Relaxed surfaces of Fe3AlGe (R-3m)

Miller indices refer to the conventional cell with roughly a = 5.1 Å, c = 18.4 Å. A slab's termination, or an adsorbate's site, needn't be the most stable one. Unless it was free, the lattice is the bulk crystal's, which may come from another functional.

A (0001) slab (4 Al, 12 Fe and 4 Ge atoms, net moment 1.3 μB), relaxed in r2SCAN with the first 6 atoms held:
20
Lattice="5.0368 0 0 -2.5184 4.362 0 0 0 24.6035" pbc="T T F"
Al 0 0 11.301
Fe -1.254 2.184 11.304
Fe 1.254 2.184 11.304
Fe 0 4.356 11.304
Ge 2.518 1.454 13.299
Ge 0 2.908 13.359
Ge 0 0 7.091
Ge 0 2.908 7.065
Fe 0 1.449 9.147
Al 2.518 1.454 9.061
Fe -1.263 3.637 9.147
Fe 1.263 3.637 9.147
Al 0 0 15.205
Fe 2.518 0.009 15.352
Fe 1.267 2.176 15.352
Fe 3.77 2.176 15.352
Fe 1.242 0.717 17.4
Fe 3.795 0.717 17.4
Fe 2.518 2.928 17.4
Al 0 2.908 17.716

A (01-12) slab (12 Al, 36 Fe and 12 Ge atoms), relaxed in r2SCAN:
60
Lattice="5.0368 0 0 0 13.7487 0 0 0 24.2963" pbc="T T F"
Al 0 5.522 6.854
Al 0 12.397 6.854
Fe 2.518 5.447 7.008
Fe 2.518 12.322 7.008
Fe 1.313 0.67 7.512
Fe 3.724 0.67 7.512
Ge 2.518 2.886 7.55
Fe 1.313 7.545 7.512
Fe 3.724 7.545 7.512
Ge 2.518 9.76 7.55
Ge 0 2.338 8.768
Fe 1.236 4.535 8.838
Fe 3.801 4.535 8.838
Ge 0 9.213 8.768
Fe 1.236 11.409 8.838
Fe 3.801 11.409 8.838
Fe 0 6.686 9.428
Fe 0 13.56 9.428
Al 2.518 6.66 9.494
Al 2.518 13.534 9.494
Fe 0 3.741 10.874
Al 2.518 3.746 10.857
Fe 0 10.615 10.874
Al 2.518 10.62 10.857
Ge 0 1.247 11.474
Fe 1.225 5.88 11.469
Fe 3.812 5.88 11.469
Ge 0 8.122 11.474
Fe 1.225 12.755 11.469
Fe 3.812 12.755 11.469
Ge 2.518 0.598 12.822
Fe 1.293 2.839 12.827
Fe 3.744 2.839 12.827
Ge 2.518 7.472 12.822
Fe 1.293 9.714 12.827
Fe 3.744 9.714 12.827
Al 0 4.974 13.44
Fe 2.518 4.979 13.423
Al 0 11.848 13.44
Fe 2.518 11.853 13.423
Al 0 2.06 14.802
Al 0 8.934 14.802
Fe 2.518 2.034 14.868
Fe 2.518 8.908 14.868
Fe 1.283 4.185 15.458
Fe 3.754 4.185 15.458
Ge 2.518 6.381 15.529
Fe 1.283 11.059 15.458
Fe 3.754 11.059 15.458
Ge 2.518 13.255 15.529
Ge 0 5.834 16.746
Ge 0 12.708 16.746
Fe 1.206 1.175 16.784
Fe 3.831 1.175 16.784
Fe 1.206 8.049 16.784
Fe 3.831 8.049 16.784
Fe 0 3.272 17.288
Fe 0 10.147 17.288
Al 2.518 3.197 17.442
Al 2.518 10.071 17.442

A (10-11) slab (12 Al, 36 Fe and 12 Ge atoms), relaxed in r2SCAN:
60
Lattice="5.0368 0 0 0 12.7928 0 0 0 25.9612" pbc="T T F"
Al 2.518 4.164 7.333
Al 0 10.56 7.333
Fe 0 4.146 7.52
Fe 2.518 10.542 7.52
Ge 2.518 0.131 8.119
Ge 0 6.527 8.119
Fe 1.238 2.196 8.198
Fe 3.799 2.196 8.198
Fe 1.281 8.593 8.198
Fe 3.756 8.593 8.198
Ge 0 0.451 9.484
Fe 1.242 4.807 9.462
Fe 3.795 4.807 9.462
Ge 2.518 6.848 9.484
Fe 1.277 11.203 9.462
Fe 3.76 11.203 9.462
Fe 0 2.812 10.247
Fe 2.518 9.209 10.247
Al 2.518 2.767 10.293
Al 0 9.163 10.293
Al 0 5.413 11.516
Fe 2.518 5.354 11.539
Fe 0 11.751 11.539
Al 2.518 11.81 11.516
Ge 0 1.307 12.275
Ge 2.518 7.704 12.275
Fe 1.274 3.376 12.357
Fe 3.763 3.376 12.357
Fe 1.244 9.772 12.357
Fe 3.793 9.772 12.357
Fe 1.274 5.995 13.605
Fe 3.763 5.995 13.605
Fe 1.244 12.392 13.605
Fe 3.793 12.392 13.605
Ge 2.518 1.667 13.687
Ge 0 8.064 13.687
Al 0 3.958 14.445
Fe 2.518 4.017 14.422
Fe 0 10.413 14.422
Al 2.518 10.354 14.445
Al 0 0.208 15.668
Fe 2.518 0.162 15.714
Fe 0 6.559 15.714
Al 2.518 6.605 15.668
Ge 2.518 2.523 16.478
Fe 1.242 4.564 16.5
Fe 3.795 4.564 16.5
Ge 0 8.92 16.478
Fe 1.277 10.96 16.5
Fe 3.76 10.96 16.5
Fe 1.281 0.778 17.763
Fe 3.756 0.778 17.763
Ge 0 2.844 17.842
Fe 1.238 7.175 17.763
Fe 3.799 7.175 17.763
Ge 2.518 9.24 17.842
Fe 0 5.225 18.442
Fe 2.518 11.622 18.442
Al 2.518 5.207 18.628
Al 0 11.604 18.628
